Relaxed structures: Pm-3m RuAl(110) on P42/mnm MoO2(100)

6 cells of RuAl(110) on 6 of MoO2(100), with [1-11] along [001]; the film is strained by +4.9% and +1.0% in the plane and −1.8% along its normal. The learned potential PET-MAD placed the film on the substrate, for up to three pairs of terminations. DFT then relaxed up to 6 Å on each side of the interface, with the rest of the substrate held and the rest of the film rigid, and the same atoms of each slab alone.

The interface (36 Al, 30 Mo, 60 O and 36 Ru atoms), relaxed in r2SCAN+rVV10:
162
Lattice="5.4114 0 0 0 14.7359 0 0 0 38.4" pbc="T T F"
O 1.347 0.172 7.378
O 4.053 0.172 7.378
O 1.347 5.083 7.378
O 4.053 5.083 7.378
O 1.347 9.995 7.378
O 4.053 9.995 7.378
Mo 2.702 0.019 8.718
Mo 5.407 0.019 8.718
Mo 2.702 4.931 8.718
Mo 5.407 4.931 8.718
Mo 2.702 9.843 8.718
Mo 5.407 9.843 8.718
O 1.351 3.776 9.59
O 4.057 3.776 9.59
O 1.351 8.688 9.59
O 4.057 8.688 9.59
O 1.351 13.6 9.59
O 4.057 13.6 9.59
O 0.001 1.397 9.961
O 2.706 1.397 9.961
O 0.001 6.309 9.961
O 2.706 6.309 9.961
O 0.001 11.221 9.961
O 2.706 11.221 9.961
Mo 1.352 2.443 11.134
Mo 4.058 2.443 11.134
Mo 1.352 7.355 11.134
Mo 4.058 7.355 11.134
Mo 1.352 12.267 11.134
Mo 4.058 12.267 11.134
O 2.705 3.531 12.138
O 5.411 3.531 12.138
O 2.705 8.443 12.138
O 5.411 8.443 12.138
O 2.705 13.355 12.138
O 5.411 13.355 12.138
O 1.353 1.068 12.459
O 4.059 1.068 12.459
O 1.353 5.98 12.459
O 4.059 5.98 12.459
O 1.353 10.892 12.459
O 4.059 10.892 12.459
Mo 0 0 13.55
Mo 2.706 0 13.55
Mo 0 4.912 13.55
Mo 2.706 4.912 13.55
Mo 0 9.824 13.55
Mo 2.706 9.824 13.55
O 1.333 3.816 14.594
O 4.074 3.819 14.562
O 1.306 8.728 14.593
O 4.069 8.753 14.572
O 4.042 13.64 14.586
O 1.386 13.655 14.577
O 0.029 1.33 14.915
O 5.356 6.25 14.911
O 2.734 11.157 14.917
O 2.72 1.415 15.006
O 2.641 6.338 14.986
O 0.03 11.246 15.001
Mo 1.233 2.462 16.012
Mo 4.219 2.476 15.976
Mo 1.17 7.356 16.007
Mo 4.123 7.411 15.965
Mo 1.532 12.322 15.981
Mo 3.983 12.254 16.011
O 2.718 3.463 16.942
O 5.38 3.672 17.033
O 2.627 8.432 16.957
O 0.044 13.319 16.969
O 5.371 8.525 17.055
O 2.785 13.446 17.062
O 3.808 6.078 17.358
O 1.398 11.001 17.429
O 1.474 1.068 17.532
O 4.25 1.158 17.454
O 4.064 10.888 17.525
O 1.121 6.026 17.581
Mo 2.526 4.834 18.277
Mo 0.144 9.84 18.425
Mo 2.553 9.77 18.409
Mo 0.072 14.672 18.4
Mo 4.924 4.982 18.499
Mo 3.059 14.713 18.455
O 3.78 3.53 19.329
O 1.01 3.961 19.375
O 4.044 8.775 19.368
O 1.613 13.526 19.437
O 1.39 8.34 19.49
O 4.459 13.167 19.456
Ru 5.004 7.364 20.695
Ru 2.954 12.231 20.74
Al 0.324 12.321 20.653
Ru 1.317 2.399 20.847
Al 4.054 2.42 20.803
Ru 3.351 4.992 20.751
Al 2.313 7.311 20.8
Ru 1.217 9.942 20.801
Ru 4.546 14.734 20.838
Al 1.876 0.002 20.916
Al 3.941 9.892 20.905
Al 0.595 4.947 20.959
Ru 3.064 1.212 22.845
Ru 1.423 6.147 22.846
Ru 3.126 8.556 22.829
Ru 4.919 11.062 22.817
Al 0.362 1.192 22.901
Al 2.252 3.662 22.875
Ru 4.943 3.653 22.855
Al 4.147 6.149 22.901
Al 0.405 8.556 22.873
Al 2.245 11.028 22.922
Ru 1.192 13.434 22.852
Al 3.89 13.43 22.919
Al 3.99 2.418 24.929
Ru 1.289 2.452 24.939
Al 0.424 4.915 24.924
Ru 3.138 4.882 24.923
Al 2.239 7.338 24.947
Ru 4.94 7.367 24.942
Ru 1.31 9.786 24.918
Al 4.017 9.824 24.912
Al 0.366 12.231 24.949
Al 2.166 14.726 24.918
Ru 4.883 14.699 24.931
Ru 3.072 12.267 24.959
Al 0.397 1.209 26.99
Ru 3.102 1.208 27.008
Al 2.2 3.665 26.99
Ru 4.906 3.664 27.008
Ru 1.298 6.12 27.008
Al 4.004 6.121 26.99
Al 0.397 8.577 26.99
Ru 3.102 8.576 27.008
Al 2.2 11.033 26.99
Ru 4.906 11.032 27.008
Ru 1.298 13.488 27.008
Al 4.004 13.489 26.99
Ru 1.3 2.437 29.034
Ru 3.103 4.893 29.034
Ru 4.907 7.349 29.034
Ru 1.3 9.805 29.034
Ru 3.103 12.261 29.034
Ru 4.907 14.717 29.034
Al 4.004 2.437 29.066
Al 0.396 4.893 29.066
Al 2.2 7.349 29.066
Al 4.004 9.805 29.066
Al 0.396 12.261 29.066
Al 2.2 14.717 29.066
Al 0.397 1.212 31.062
Ru 3.105 1.211 31.078
Al 2.201 3.668 31.062
Ru 4.909 3.667 31.078
Ru 1.302 6.123 31.078
Al 4.005 6.123 31.062
Al 0.397 8.579 31.062
Ru 3.105 8.579 31.078
Al 2.201 11.035 31.062
Ru 4.909 11.035 31.078
Ru 1.302 13.491 31.078
Al 4.005 13.491 31.062

The strained slab of Pm-3m RuAl(110) alone (36 Al and 36 Ru atoms), relaxed in r2SCAN+rVV10:
72
Lattice="5.4114 0 0 0 14.7359 0 0 0 24" pbc="T T F"
Ru 1.31 2.397 6.847
Ru 3.114 4.854 6.847
Ru 4.918 7.31 6.847
Ru 1.31 9.765 6.847
Ru 3.114 12.222 6.847
Ru 4.918 14.678 6.847
Al 4.015 2.398 6.889
Al 0.408 4.854 6.889
Al 2.212 7.31 6.889
Al 4.015 9.766 6.889
Al 0.408 12.222 6.889
Al 2.212 14.678 6.889
Al 0.408 1.169 8.886
Ru 3.114 1.169 8.922
Al 2.212 3.625 8.886
Ru 4.918 3.625 8.922
Ru 1.31 6.081 8.922
Al 4.016 6.081 8.886
Al 0.408 8.537 8.886
Ru 3.114 8.537 8.922
Al 2.212 10.993 8.886
Ru 4.918 10.993 8.922
Ru 1.31 13.449 8.922
Al 4.016 13.449 8.886
Ru 1.309 2.397 10.953
Al 4.015 2.398 10.971
Al 0.407 4.854 10.971
Ru 3.113 4.854 10.953
Al 2.211 7.31 10.971
Ru 4.917 7.31 10.953
Ru 1.309 9.765 10.953
Al 4.015 9.765 10.971
Al 0.407 12.222 10.971
Ru 3.113 12.221 10.953
Al 2.211 14.678 10.971
Ru 4.917 14.678 10.953
Al 0.408 1.17 13.018
Ru 3.113 1.169 13.037
Al 2.212 3.626 13.018
Ru 4.917 3.625 13.037
Ru 1.309 6.081 13.037
Al 4.015 6.082 13.018
Al 0.408 8.537 13.018
Ru 3.113 8.537 13.037
Al 2.212 10.993 13.018
Ru 4.917 10.993 13.037
Ru 1.309 13.449 13.037
Al 4.015 13.449 13.018
Ru 1.311 2.398 15.063
Al 4.015 2.398 15.094
Al 0.407 4.854 15.094
Ru 3.115 4.854 15.063
Al 2.211 7.31 15.094
Ru 4.918 7.31 15.063
Ru 1.311 9.766 15.063
Al 4.015 9.766 15.094
Al 0.407 12.222 15.094
Ru 3.115 12.222 15.063
Al 2.211 14.678 15.094
Ru 4.918 14.678 15.063
Al 0.408 1.172 17.09
Ru 3.116 1.171 17.107
Al 2.212 3.628 17.09
Ru 4.92 3.627 17.107
Ru 1.313 6.083 17.107
Al 4.016 6.084 17.09
Al 0.408 8.54 17.09
Ru 3.116 8.539 17.107
Al 2.212 10.996 17.09
Ru 4.92 10.995 17.107
Ru 1.313 13.451 17.107
Al 4.016 13.452 17.09
